Relaxed structures: Sr2ThCu2S5

In Sr2ThCu2S5, every Cu atom was replaced by Li or Ag. Each began in the structure of Sr2ThCu2S5, and the atoms and the lattice relaxed within its symmetry.

Sr2ThCu2S5 (C2/m), relaxed in PBEsol (our DFT code):
{"group": "C2/m", "cell": {"a": 12.89, "b": 3.982, "c": 9.216, "beta": 114.81}, "sites": [["Cu", "4i", 0.058, 0.5, 0.2974], ["S", "2d", 0, 0.5, 0.5], ["S", "4i", 0.119, 0.5, 0.9218], ["S", "4i", 0.1567, 0, 0.3151], ["Sr", "4i", 0.1704, 0, 0.6843], ["Th", "2a", 0, 0, 0]]}

Sr2ThCu2S5 (C2/m), relaxed in r2SCAN (our DFT code):
{"group": "C2/m", "cell": {"a": 13.063, "b": 4.033, "c": 9.362, "beta": 114.41}, "sites": [["Cu", "4i", 0.0583, 0.5, 0.2989], ["S", "2d", 0, 0.5, 0.5], ["S", "4i", 0.1162, 0.5, 0.9196], ["S", "4i", 0.156, 0, 0.3109], ["Sr", "4i", 0.1693, 0, 0.6815], ["Th", "2a", 0, 0, 0]]}

Sr2ThCu2S5 (C2/m), relaxed in rev-vdW-DF2 (VASP):
{"group": "C2/m", "cell": {"a": 13.032, "b": 4.02, "c": 9.284, "beta": 115.41}, "sites": [["Cu", "4i", 0.059, 0.5, 0.2985], ["S", "2d", 0, 0.5, 0.5], ["S", "4i", 0.1203, 0.5, 0.9258], ["S", "4i", 0.1586, 0, 0.316], ["Sr", "4i", 0.1707, 0, 0.6878], ["Th", "2a", 0, 0, 0]]}

Sr2ThCu2S5 (C2/m), relaxed in SG4 (VASP):
{"group": "C2/m", "cell": {"a": 12.896, "b": 3.986, "c": 9.195, "beta": 115.2}, "sites": [["Cu", "4i", 0.0579, 0.5, 0.2973], ["S", "2d", 0, 0.5, 0.5], ["S", "4i", 0.1198, 0.5, 0.9245], ["S", "4i", 0.1569, 0, 0.317], ["Sr", "4i", 0.171, 0, 0.6862], ["Th", "2a", 0, 0, 0]]}

Sr2ThCu2S5 (C2/m), relaxed in r2SCAN+D4 (our DFT code):
{"group": "C2/m", "cell": {"a": 13.011, "b": 4.019, "c": 9.316, "beta": 114.83}, "sites": [["Cu", "4i", 0.0585, 0.5, 0.2993], ["S", "2d", 0, 0.5, 0.5], ["S", "4i", 0.1177, 0.5, 0.9215], ["S", "4i", 0.1567, 0, 0.3131], ["Sr", "4i", 0.1701, 0, 0.6842], ["Th", "2a", 0, 0, 0]]}

Sr2ThCu2S5 (C2/m), relaxed in HISS+SOC (our DFT code):
{"group": "C2/m", "cell": {"a": 13.09, "b": 4.04, "c": 9.399, "beta": 114.73}, "sites": [["Cu", "4i", 0.0616, 0.5, 0.3024], ["S", "2d", 0, 0.5, 0.5], ["S", "4i", 0.1148, 0.5, 0.9221], ["S", "4i", 0.1585, 0, 0.3076], ["Sr", "4i", 0.1681, 0, 0.6819], ["Th", "2a", 0, 0, 0]]}

Sr2ThLi2S5 (C2/m), relaxed in PBEsol (our DFT code):
{"group": "C2/m", "cell": {"a": 13.321, "b": 4.034, "c": 9.821, "beta": 121.67}, "sites": [["Li", "4i", 0.1308, 0.5, 0.4016], ["S", "2d", 0, 0.5, 0.5], ["S", "4i", 0.1095, 0.5, 0.9304], ["S", "4i", 0.184, 0, 0.3088], ["Sr", "4i", 0.1609, 0, 0.7294], ["Th", "2a", 0, 0, 0]]}

Sr2ThLi2S5 (C2/m), relaxed in SG4 (VASP):
{"group": "C2/m", "cell": {"a": 13.309, "b": 4.037, "c": 9.806, "beta": 121.72}, "sites": [["Li", "4i", 0.129, 0.5, 0.399], ["S", "2d", 0, 0.5, 0.5], ["S", "4i", 0.109, 0.5, 0.9299], ["S", "4i", 0.1837, 0, 0.3093], ["Sr", "4i", 0.1613, 0, 0.7291], ["Th", "2a", 0, 0, 0]]}

Sr2ThLi2S5 (C2/m), relaxed in r2SCAN+D4 (our DFT code):
{"group": "C2/m", "cell": {"a": 13.4, "b": 4.063, "c": 9.907, "beta": 121.28}, "sites": [["Li", "4i", 0.1336, 0.5, 0.4066], ["S", "2d", 0, 0.5, 0.5], ["S", "4i", 0.1112, 0.5, 0.9328], ["S", "4i", 0.1818, 0, 0.3084], ["Sr", "4i", 0.1605, 0, 0.7289], ["Th", "2a", 0, 0, 0]]}

Sr2ThLi2S5 (C2/m), relaxed in HISS+SOC (our DFT code):
{"group": "C2/m", "cell": {"a": 13.43, "b": 4.056, "c": 9.929, "beta": 121.4}, "sites": [["Li", "4i", 0.1336, 0.5, 0.4068], ["S", "2d", 0, 0.5, 0.5], ["S", "4i", 0.1108, 0.5, 0.9336], ["S", "4i", 0.1818, 0, 0.3074], ["Sr", "4i", 0.1606, 0, 0.7287], ["Th", "2a", 0, 0, 0]]}

Sr2ThAg2S5 (C2/m), relaxed in PBEsol (our DFT code):
{"group": "C2/m", "cell": {"a": 13.38, "b": 4.076, "c": 9.778, "beta": 119.02}, "sites": [["Ag", "4i", 0.0838, 0.5, 0.3216], ["S", "2d", 0, 0.5, 0.5], ["S", "4i", 0.1157, 0.5, 0.9354], ["S", "4i", 0.1815, 0, 0.2974], ["Sr", "4i", 0.1625, 0, 0.7164], ["Th", "2a", 0, 0, 0]]}

Sr2ThAg2S5 (C2/m), relaxed in r2SCAN (our DFT code):
{"group": "C2/m", "cell": {"a": 13.669, "b": 4.114, "c": 10.013, "beta": 119.97}, "sites": [["Ag", "4i", 0.0959, 0.5, 0.3407], ["S", "2d", 0, 0.5, 0.5], ["S", "4i", 0.1119, 0.5, 0.9339], ["S", "4i", 0.1836, 0, 0.2936], ["Sr", "4i", 0.1612, 0, 0.7219], ["Th", "2a", 0, 0, 0]]}

Sr2ThAg2S5 (C2/m), relaxed in rev-vdW-DF2 (VASP):
{"group": "C2/m", "cell": {"a": 13.573, "b": 4.098, "c": 9.893, "beta": 119.82}, "sites": [["Ag", "4i", 0.0917, 0.5, 0.3329], ["S", "2d", 0, 0.5, 0.5], ["S", "4i", 0.1149, 0.5, 0.9359], ["S", "4i", 0.1847, 0, 0.2961], ["Sr", "4i", 0.1612, 0, 0.7212], ["Th", "2a", 0, 0, 0]]}

Sr2ThAg2S5 (C2/m), relaxed in SG4 (VASP):
{"group": "C2/m", "cell": {"a": 13.368, "b": 4.078, "c": 9.751, "beta": 118.98}, "sites": [["Ag", "4i", 0.0821, 0.5, 0.3192], ["S", "2d", 0, 0.5, 0.5], ["S", "4i", 0.1163, 0.5, 0.9366], ["S", "4i", 0.181, 0, 0.2984], ["Sr", "4i", 0.1628, 0, 0.7158], ["Th", "2a", 0, 0, 0]]}

Sr2ThAg2S5 (C2/m), relaxed in r2SCAN+D4 (our DFT code):
{"group": "C2/m", "cell": {"a": 13.625, "b": 4.1, "c": 9.956, "beta": 120.19}, "sites": [["Ag", "4i", 0.0975, 0.5, 0.3427], ["S", "2d", 0, 0.5, 0.5], ["S", "4i", 0.1126, 0.5, 0.9343], ["S", "4i", 0.1848, 0, 0.2952], ["Sr", "4i", 0.1611, 0, 0.7229], ["Th", "2a", 0, 0, 0]]}

Sr2ThAg2S5 (C2/m), relaxed in HISS+SOC (our DFT code):
{"group": "C2/m", "cell": {"a": 13.672, "b": 4.092, "c": 10.101, "beta": 120.33}, "sites": [["Ag", "4i", 0.106, 0.5, 0.3561], ["S", "2d", 0, 0.5, 0.5], ["S", "4i", 0.1103, 0.5, 0.9337], ["S", "4i", 0.1846, 0, 0.2903], ["Sr", "4i", 0.16, 0, 0.7252], ["Th", "2a", 0, 0, 0]]}
